Relaxed structures from a DFT study of SiCl4 adsorbed on fluorinated α-Al2O3(0001), with 15.3 bridging F per nm²

They can include metastable forms and reference structures, such as a clean host or a free molecule. Learned potentials proposed many of the starting structures, and made any amorphous part.

A slab (Al42Cl4F42O42Si), relaxed in r2SCAN+rVV10 with the first 28 atoms held:
131
Lattice="12.5758 0 0 -6.2879 10.891 0 0 0 27" pbc="T T F"
F 10.91 0.639 5
F 1.387 1.123 5.001
F 3.873 1.349 5.001
F 6.419 2.195 5.001
F 9.472 2.679 5
F -0.618 2.905 5
F 1.928 3.751 5
F 4.981 4.235 5
F 7.466 4.461 5
F -2.563 5.307 5
F 0.489 5.791 5
F 2.975 6.017 5
F 5.521 6.863 5
F -4.002 7.347 5
F -1.516 7.573 5
F 1.03 8.419 5.001
F 4.082 8.903 5
F 6.568 9.129 5
F -3.462 9.975 5
F -0.409 10.459 5
F 2.077 10.684 5
Al 5.391 1.038 5.824
Al 0.899 2.593 5.824
Al 8.984 4.149 5.824
Al 4.492 5.705 5.824
Al 0.001 7.261 5.824
Al -4.49 8.817 5.824
Al 3.594 10.373 5.824
Al 2.696 0.519 6.153
Al 10.78 2.075 6.152
Al 6.289 3.631 6.153
Al 1.797 5.186 6.152
Al -2.694 6.742 6.152
Al 5.391 8.298 6.152
Al 0.899 9.854 6.153
O 4.28 0.076 7.067
O 6.778 0.556 7.066
O 9.605 0.924 7.066
O -0.211 1.632 7.066
O 2.287 2.112 7.066
O 5.113 2.48 7.066
O 7.873 3.188 7.066
O 10.371 3.668 7.066
O 0.622 4.036 7.065
O 3.382 4.744 7.066
O 5.88 5.224 7.066
O 8.707 5.592 7.066
O -1.11 6.3 7.066
O 1.389 6.78 7.066
O 4.215 7.147 7.066
O 6.975 7.855 7.066
O -3.102 8.336 7.066
O -0.276 8.704 7.066
O 2.483 9.412 7.066
O 4.982 9.891 7.066
O -4.767 10.259 7.066
Al 0.001 0 7.881
Al 8.085 1.556 7.881
Al 3.594 3.112 7.881
Al -0.897 4.668 7.881
Al 7.187 6.224 7.881
Al 2.696 7.779 7.881
Al -1.796 9.335 7.882
Al 5.39 1.037 8.427
Al 0.9 2.593 8.425
Al 8.984 4.15 8.425
Al 4.492 5.705 8.425
Al 0.001 7.261 8.426
Al -4.49 8.817 8.426
Al 3.593 10.372 8.425
O 8.362 0.113 9.242
O 11.189 0.482 9.24
O 1.113 0.961 9.242
O 3.87 1.668 9.243
O 6.697 2.038 9.242
O 9.197 2.517 9.24
O -0.621 3.225 9.24
O 2.206 3.594 9.242
O 4.706 4.073 9.242
O 7.463 4.78 9.242
O -2.285 5.15 9.242
O 0.214 5.629 9.242
O 2.973 6.336 9.242
O 5.799 6.705 9.242
O 8.299 7.184 9.243
O -1.519 7.892 9.243
O 1.308 8.262 9.243
O 3.807 8.74 9.242
O 6.566 9.447 9.242
O -3.184 9.817 9.243
O -0.684 10.296 9.243
Al 2.695 0.519 10.165
Al 10.78 2.075 10.157
Al 6.288 3.631 10.162
Al 1.798 5.187 10.162
Al -2.693 6.742 10.165
Al 5.391 8.297 10.162
Al 0.9 9.854 10.165
Al 0.001 0 10.477
Al 8.086 1.556 10.477
Al 3.594 3.112 10.477
Al -0.897 4.667 10.477
Al 7.188 6.223 10.477
Al 2.696 7.78 10.477
Al -1.796 9.335 10.478
F 7.058 0.402 11.313
F 9.604 1.239 11.305
F -0.484 1.473 11.304
F 2.564 1.958 11.312
F 5.109 2.799 11.312
F 7.599 3.026 11.309
F -1.929 3.511 11.305
F 0.619 4.354 11.308
F 3.108 4.58 11.311
F 6.159 5.069 11.312
F 8.702 5.909 11.312
F -1.383 6.134 11.312
F 1.668 6.624 11.311
F 4.21 7.466 11.311
F 6.701 7.692 11.311
F -2.824 8.18 11.312
F -0.281 9.023 11.312
F 2.211 9.248 11.312
F 5.259 9.734 11.308
F -4.774 10.578 11.313
F -2.282 10.803 11.312
Cl 10.974 0.154 14.237
Cl -0.171 3.133 14.231
Cl 9.111 2.883 14.251
Si 10.834 2.056 14.911
Cl 10.846 2.055 16.933

A slab (Al42Cl4F42O42Si), relaxed in r2SCAN+rVV10 with the first 28 atoms held:
131
Lattice="12.5758 0 0 -6.2879 10.891 0 0 0 27" pbc="T T F"
F 10.91 0.639 5
F 1.387 1.123 5.001
F 3.873 1.349 5.001
F 6.419 2.195 5.001
F 9.472 2.679 5
F -0.618 2.905 5
F 1.928 3.751 5
F 4.981 4.235 5
F 7.466 4.461 5
F -2.563 5.307 5
F 0.489 5.791 5
F 2.975 6.017 5
F 5.521 6.863 5
F -4.002 7.347 5
F -1.516 7.573 5
F 1.03 8.419 5.001
F 4.082 8.903 5
F 6.568 9.129 5
F -3.462 9.975 5
F -0.409 10.459 5
F 2.077 10.684 5
Al 5.391 1.038 5.824
Al 0.899 2.593 5.824
Al 8.984 4.149 5.824
Al 4.492 5.705 5.824
Al 0.001 7.261 5.824
Al -4.49 8.817 5.824
Al 3.594 10.373 5.824
Al 2.696 0.519 6.153
Al 10.78 2.075 6.152
Al 6.289 3.631 6.153
Al 1.797 5.186 6.152
Al -2.694 6.742 6.152
Al 5.39 8.298 6.152
Al 0.899 9.854 6.153
O 4.28 0.076 7.066
O 6.778 0.556 7.065
O 9.605 0.924 7.065
O -0.212 1.632 7.066
O 2.287 2.112 7.066
O 5.113 2.48 7.066
O 7.873 3.188 7.065
O 10.371 3.668 7.065
O 0.622 4.035 7.066
O 3.381 4.744 7.066
O 5.88 5.224 7.066
O 8.707 5.592 7.065
O -1.11 6.3 7.065
O 1.388 6.779 7.066
O 4.215 7.148 7.066
O 6.975 7.856 7.065
O -3.103 8.336 7.066
O -0.276 8.703 7.066
O 2.483 9.412 7.066
O 4.982 9.892 7.066
O -4.767 10.259 7.066
Al 0.001 0 7.881
Al 8.085 1.556 7.88
Al 3.594 3.112 7.881
Al -0.898 4.668 7.88
Al 7.187 6.224 7.88
Al 2.695 7.779 7.881
Al -1.795 9.336 7.881
Al 5.39 1.038 8.425
Al 0.899 2.593 8.425
Al 8.983 4.149 8.425
Al 4.492 5.705 8.425
Al 0.001 7.261 8.425
Al -4.49 8.817 8.425
Al 3.594 10.373 8.425
O 8.362 0.114 9.239
O 11.189 0.482 9.242
O 1.113 0.961 9.242
O 3.87 1.669 9.242
O 6.697 2.04 9.24
O 9.197 2.517 9.241
O -0.621 3.224 9.241
O 2.206 3.594 9.242
O 4.705 4.073 9.242
O 7.463 4.78 9.241
O -2.286 5.149 9.24
O 0.214 5.628 9.24
O 2.972 6.336 9.241
O 5.8 6.706 9.24
O 8.299 7.184 9.241
O -1.519 7.892 9.242
O 1.308 8.262 9.24
O 3.808 8.741 9.242
O 6.566 9.448 9.241
O -3.184 9.817 9.243
O -0.685 10.296 9.24
Al 2.696 0.519 10.163
Al 10.78 2.074 10.163
Al 6.288 3.631 10.162
Al 1.797 5.187 10.162
Al -2.694 6.742 10.161
Al 5.391 8.298 10.161
Al 0.899 9.855 10.158
Al 0.001 0 10.477
Al 8.085 1.557 10.474
Al 3.593 3.112 10.477
Al -0.897 4.666 10.474
Al 7.187 6.223 10.475
Al 2.696 7.781 10.478
Al -1.796 9.335 10.477
F 7.051 0.404 11.302
F 9.598 1.242 11.31
F -0.486 1.468 11.311
F 2.565 1.957 11.311
F 5.109 2.799 11.31
F 7.599 3.025 11.31
F -1.926 3.512 11.31
F 0.617 4.356 11.311
F 3.108 4.582 11.31
F 6.158 5.069 11.31
F 8.701 5.91 11.31
F -1.386 6.133 11.308
F 1.664 6.626 11.307
F 4.214 7.462 11.306
F 6.702 7.692 11.309
F -2.823 8.179 11.311
F -0.278 9.02 11.306
F 2.209 9.252 11.307
F 5.26 9.735 11.31
F -4.772 10.577 11.311
F -2.28 10.803 11.311
Cl -0.298 7.126 14.15
Cl 2.919 7.868 14.289
Cl 0.657 10.276 14.394
Si 1.074 8.377 14.95
Cl 1.025 8.239 16.967

A slab (Al42Cl4F42O42Si), relaxed in r2SCAN+rVV10 with the first 28 atoms held:
131
Lattice="12.5758 0 0 -6.2879 10.891 0 0 0 27" pbc="T T F"
F 10.91 0.639 5
F 1.387 1.123 5.001
F 3.873 1.349 5.001
F 6.419 2.195 5.001
F 9.472 2.679 5
F -0.618 2.905 5
F 1.928 3.751 5
F 4.981 4.235 5
F 7.466 4.461 5
F -2.563 5.307 5
F 0.489 5.791 5
F 2.975 6.017 5
F 5.521 6.863 5
F -4.002 7.347 5
F -1.516 7.573 5
F 1.03 8.419 5.001
F 4.082 8.903 5
F 6.568 9.129 5
F -3.462 9.975 5
F -0.409 10.459 5
F 2.077 10.684 5
Al 5.391 1.038 5.824
Al 0.899 2.593 5.824
Al 8.984 4.149 5.824
Al 4.492 5.705 5.824
Al 0.001 7.261 5.824
Al -4.49 8.817 5.824
Al 3.594 10.373 5.824
Al 2.696 0.519 6.153
Al 10.78 2.075 6.152
Al 6.289 3.631 6.153
Al 1.797 5.186 6.152
Al -2.694 6.742 6.152
Al 5.391 8.298 6.152
Al 0.899 9.854 6.153
O 4.28 0.076 7.066
O 6.779 0.556 7.066
O 9.604 0.924 7.066
O -0.212 1.632 7.066
O 2.287 2.112 7.066
O 5.114 2.48 7.066
O 7.873 3.188 7.066
O 10.371 3.668 7.066
O 0.622 4.036 7.065
O 3.382 4.744 7.066
O 5.88 5.224 7.066
O 8.706 5.592 7.066
O -1.11 6.3 7.066
O 1.389 6.78 7.066
O 4.215 7.148 7.066
O 6.975 7.856 7.066
O -3.102 8.336 7.066
O -0.276 8.704 7.066
O 2.483 9.412 7.066
O 4.981 9.892 7.066
O -4.767 10.259 7.066
Al 0.001 0 7.881
Al 8.085 1.556 7.881
Al 3.594 3.112 7.882
Al -0.897 4.668 7.88
Al 7.187 6.224 7.882
Al 2.696 7.78 7.881
Al -1.796 9.335 7.881
Al 5.391 1.038 8.426
Al 0.9 2.593 8.426
Al 8.983 4.149 8.426
Al 4.492 5.705 8.426
Al 0.001 7.261 8.426
Al -4.49 8.817 8.426
Al 3.593 10.373 8.426
O 8.362 0.113 9.243
O 11.188 0.483 9.242
O 1.113 0.961 9.242
O 3.87 1.669 9.242
O 6.697 2.038 9.242
O 9.197 2.517 9.242
O -0.62 3.225 9.24
O 2.206 3.594 9.242
O 4.706 4.073 9.242
O 7.464 4.781 9.243
O -2.285 5.15 9.241
O 0.215 5.629 9.242
O 2.972 6.336 9.242
O 5.799 6.706 9.242
O 8.299 7.184 9.241
O -1.519 7.893 9.241
O 1.308 8.262 9.243
O 3.807 8.741 9.242
O 6.565 9.449 9.24
O -3.184 9.819 9.241
O -0.684 10.296 9.243
Al 2.696 0.519 10.164
Al 10.781 2.075 10.161
Al 6.289 3.631 10.164
Al 1.798 5.186 10.164
Al -2.693 6.743 10.161
Al 5.39 8.3 10.16
Al 0.899 9.854 10.164
Al 0.001 0 10.476
Al 8.085 1.556 10.477
Al 3.594 3.112 10.477
Al -0.897 4.668 10.475
Al 7.187 6.225 10.479
Al 2.696 7.779 10.477
Al -1.796 9.336 10.476
F 7.057 0.401 11.312
F 9.6 1.246 11.313
F -0.486 1.469 11.31
F 2.565 1.957 11.311
F 5.109 2.799 11.312
F 7.599 3.025 11.311
F -1.925 3.512 11.306
F 0.617 4.354 11.311
F 3.108 4.58 11.312
F 6.157 5.069 11.311
F 8.704 5.911 11.312
F -1.382 6.137 11.308
F 1.668 6.624 11.312
F 4.212 7.467 11.311
F 6.703 7.7 11.303
F -2.829 8.182 11.305
F -0.283 9.022 11.313
F 2.209 9.247 11.312
F 5.258 9.737 11.31
F -4.773 10.578 11.311
F -2.282 10.804 11.312
Cl 9.279 4.045 14.159
Cl 7.13 6.551 14.295
Cl -2.198 7.147 14.421
Si 8.913 5.863 14.961
Cl 8.86 5.717 16.977
